Relaxed surfaces of Mg4TeSe3 (P-43m)

Miller indices refer to the conventional cell with roughly a = 6.1 Å. A slab's termination, or an adsorbate's site, needn't be the most stable one. Unless it was free, the lattice is the bulk crystal's, which may come from another functional.

A (110) slab (12 Mg, 9 Se and 3 Te atoms), relaxed in r2SCAN+rVV10 with the first 8 atoms held:
24
Lattice="6.056 0 0 0 8.5645 0 0 0 25.1168" pbc="T T F"
Te 0 0 11.442
Mg 4.478 2.232 11.442
Se 0 4.282 11.442
Mg 4.478 6.332 11.442
Mg 1.578 4.282 13.492
Se 3.028 2.141 13.583
Se 3.028 6.423 13.583
Mg 1.578 0 13.675
Te 0.152 4.282 6.836
Se 0.075 0 7.103
Mg 4.88 2.08 7.645
Mg 4.88 6.484 7.645
Mg 1.582 0 9.153
Se 2.994 2.171 9.336
Mg 1.482 4.282 9.26
Se 2.994 6.394 9.336
Se 6.051 0 15.712
Mg 4.464 2.032 15.759
Te 6.05 4.282 15.759
Mg 4.464 6.532 15.759
Mg 1.823 0 17.466
Mg 2.093 4.282 17.496
Se 3.144 2.064 17.939
Se 3.144 6.501 17.939

A (320) slab (56 Mg, 42 Se and 14 Te atoms), relaxed in r2SCAN+rVV10 with the first 44 atoms held:
112
Lattice="12.1121 0 0 0 21.8354 0 0 0 26.149" pbc="T T F"
Se 3.028 5.039 10.921
Se 9.084 5.039 10.921
Se 0 15.957 10.921
Se 6.056 15.957 10.921
Mg 1.578 7.156 11.252
Mg 7.634 7.156 11.252
Mg 4.478 17.967 11.323
Mg 10.534 17.967 11.323
Se 3.028 9.238 11.761
Se 9.084 9.238 11.761
Te 0 20.156 11.761
Te 6.056 20.156 11.761
Mg 4.478 0.509 12.199
Mg 10.534 0.509 12.199
Mg 1.578 11.32 12.27
Mg 7.634 11.32 12.27
Se 0 2.519 12.601
Se 6.056 2.519 12.601
Se 3.028 13.437 12.601
Se 9.084 13.437 12.601
Mg 1.578 15.555 12.932
Mg 7.634 15.555 12.932
Mg 4.478 4.53 13.003
Mg 10.534 4.53 13.003
Te 0 6.719 13.441
Te 6.056 6.719 13.441
Se 3.028 17.636 13.441
Se 9.084 17.636 13.441
Mg 4.478 8.907 13.879
Mg 10.534 8.907 13.879
Mg 1.578 19.718 13.95
Mg 7.634 19.718 13.95
Se 3.028 0 14.281
Se 9.084 0 14.281
Se 0 10.918 14.281
Se 6.056 10.918 14.281
Mg 1.578 2.117 14.611
Mg 7.634 2.117 14.611
Mg 4.478 12.928 14.683
Mg 10.534 12.928 14.683
Se 3.028 4.199 15.12
Se 9.084 4.199 15.12
Te 0 15.117 15.12
Te 6.056 15.117 15.12
Se 9.9 10.038 7.333
Se 12.037 20.909 7.367
Se 2.849 10.089 7.475
Se 6.197 21.094 7.584
Mg 0.378 9.666 7.737
Te 6.377 3.65 8.046
Te 0.232 3.394 8.084
Mg 8.51 11.963 8.231
Mg 10.997 1.017 8.333
Mg 5.053 1.374 8.251
Se 9.275 14.341 8.328
Mg 2.231 12.281 8.43
Se 3.308 14.49 8.37
Mg 10.902 5.349 9.19
Se 0.036 7.544 9.237
Se 6.147 7.662 9.233
Mg 1.79 16.248 9.189
Mg 7.912 16.25 9.189
Se 9.173 18.37 9.223
Mg 4.917 5.541 9.282
Se 2.976 18.481 9.287
Mg 4.582 20.375 9.259
Mg 1.254 20.499 9.332
Mg 7.921 20.546 9.413
Mg 4.415 9.492 9.519
Mg 10.404 9.381 9.697
Te 6.197 11.691 9.878
Se 3.142 0.74 9.961
Te 0.029 11.718 10.047
Se 9.111 0.912 10.112
Mg 1.529 2.924 10.452
Mg 7.577 2.958 10.456
Mg 4.59 13.896 10.516
Mg 10.534 13.954 10.48
Mg 4.456 17.317 15.6
Mg 10.636 17.364 15.572
Mg 1.706 6.376 15.663
Mg 7.695 6.36 15.692
Se 6.152 19.199 15.937
Se 9.102 8.536 15.986
Se 3.111 8.543 16.079
Se 0.074 19.399 16.075
Mg 7.436 10.685 16.311
Mg 1.461 10.668 16.469
Mg 10.433 21.371 16.52
Mg 11.113 3.896 16.668
Mg 3.32 0.609 16.78
Mg 4.896 4.3 16.808
Se 3.158 12.512 16.815
Se 9.149 12.541 16.766
Te 5.924 1.837 16.853
Mg 2.091 14.745 16.862
Mg 8.087 14.809 16.886
Te 0.321 1.534 17.028
Mg 11.099 7.906 17.491
Mg 8.079 18.639 17.519
Se 0.239 5.796 17.663
Mg 5.158 8.319 17.669
Se 3.191 16.802 17.727
Mg 2.116 19.043 17.653
Se 6.269 6.082 17.781
Se 9.472 16.646 17.756
Mg 6.122 21.067 17.763
Se 8.66 20.884 18.351
Mg 9.432 10.641 18.494
Se 3.641 20.805 18.597
Te 12.049 10.042 18.82
Te 6.661 10.276 18.891

A (221) slab (48 Mg, 36 Se and 12 Te atoms), relaxed in r2SCAN+rVV10 with the first 36 atoms held:
96
Lattice="13.5417 0 0 -5.4167 16.2501 0 0 0 26.4321" pbc="T T F"
Mg 0.591 2.55 11.197
Mg -0.706 6.44 11.197
Mg -2.118 10.675 11.197
Mg -3.414 14.565 11.197
Te 2.708 0.903 11.724
Se 1.354 4.965 11.724
Te 0 9.028 11.724
Se -1.354 13.09 11.724
Mg 10.243 3.414 12.164
Mg 7.534 11.539 12.164
Mg 8.831 7.458 12.336
Mg 6.123 15.583 12.336
Se 12.188 1.806 12.733
Se 10.833 5.868 12.733
Se 9.479 9.931 12.733
Se 8.125 13.993 12.733
Mg 7.419 0.12 13.216
Mg 6.007 4.355 13.216
Mg 4.711 8.245 13.216
Mg 3.299 12.48 13.216
Te 8.125 2.708 13.742
Se 6.771 6.771 13.742
Te 5.417 10.833 13.742
Se 4.063 14.896 13.742
Mg 2.118 5.22 14.182
Mg -0.591 13.345 14.182
Mg 3.414 1.138 14.354
Mg 0.706 9.263 14.354
Se 4.063 3.611 14.752
Se 2.708 7.674 14.752
Se 1.354 11.736 14.752
Se 0 15.799 14.752
Mg 12.836 1.926 15.235
Mg 11.424 6.161 15.235
Mg 10.127 10.051 15.235
Mg 8.716 14.286 15.235
Te 4.193 5.044 7.466
Te 1.485 13.169 7.466
Se 6.467 1.888 7.891
Mg 3.812 7.576 7.921
Se 3.759 10.013 7.891
Mg 1.104 15.701 7.921
Se -0.015 2.377 8.726
Se -1.289 6.408 8.708
Se -2.723 10.502 8.726
Se -3.998 14.533 8.708
Mg 11.627 3.992 8.774
Mg 10.349 8.044 8.822
Mg 8.919 12.117 8.774
Mg 7.64 16.169 8.822
Mg 6.782 4.591 8.938
Mg 4.073 12.716 8.938
Mg 8.514 1.187 9.503
Mg 5.806 9.312 9.503
Te 7.805 7.286 9.557
Te 5.097 15.411 9.557
Se 9.332 3.552 9.741
Se 6.623 11.677 9.741
Mg 5.023 1.529 10.164
Mg 3.378 5.261 10.151
Mg 2.315 9.654 10.164
Mg 0.67 13.386 10.151
Se 4.001 7.788 10.767
Se 1.293 15.913 10.767
Se 5.359 3.9 10.924
Se 2.651 12.025 10.924
Se 1.35 0.438 15.743
Se -1.359 8.563 15.743
Te -0.006 4.524 15.802
Te -2.715 12.649 15.802
Mg 7.551 7.123 16.167
Mg 4.843 15.248 16.167
Mg 9.104 2.776 16.299
Mg 6.395 10.901 16.299
Se 9.47 5.368 16.807
Se 6.762 13.493 16.807
Se 11.028 1.281 16.86
Se 8.319 9.406 16.86
Mg 4.717 3.762 17.239
Mg 2.008 11.887 17.239
Mg 3.378 8.059 17.271
Mg 0.67 16.184 17.271
Se 6.915 2.376 17.762
Se 4.207 10.501 17.762
Mg 2.499 0.852 17.965
Te 5.526 6.372 18.036
Mg -0.209 8.977 17.965
Te 2.817 14.497 18.036
Mg 1.389 5.006 18.094
Mg -1.32 13.131 18.094
Mg 7.596 4.708 18.297
Mg 4.888 12.833 18.297
Se 1.505 7.384 18.842
Se -1.203 15.509 18.842
Se 2.856 3.147 18.862
Se 0.148 11.272 18.862

A (100) slab (12 Mg, 9 Se and 3 Te atoms), relaxed in r2SCAN+rVV10 with the first 14 atoms held:
24
Lattice="6.056 0 0 0 6.056 0 0 0 32.4881" pbc="T T F"
Te 0 0 11.638
Se 3.028 3.028 11.638
Mg 1.578 1.578 13.216
Mg 4.478 4.478 13.216
Se 3.028 0 14.666
Se 0 3.028 14.666
Mg 4.478 1.578 16.115
Mg 1.578 4.478 16.115
Te 0 0 17.694
Se 3.028 3.028 17.694
Mg 1.578 1.578 19.272
Mg 4.478 4.478 19.272
Se 3.028 0 20.722
Se 0 3.028 20.722
Se 2.894 0.171 8.614
Se 0.171 2.894 8.614
Mg 4.858 4.858 8.552
Mg 4.459 1.661 10.044
Mg 1.661 4.459 10.044
Mg 4.537 1.521 22.174
Mg 1.521 4.537 22.174
Se 3.22 3.22 23.585
Te 5.807 5.807 23.966
Mg 1.576 1.576 24.095
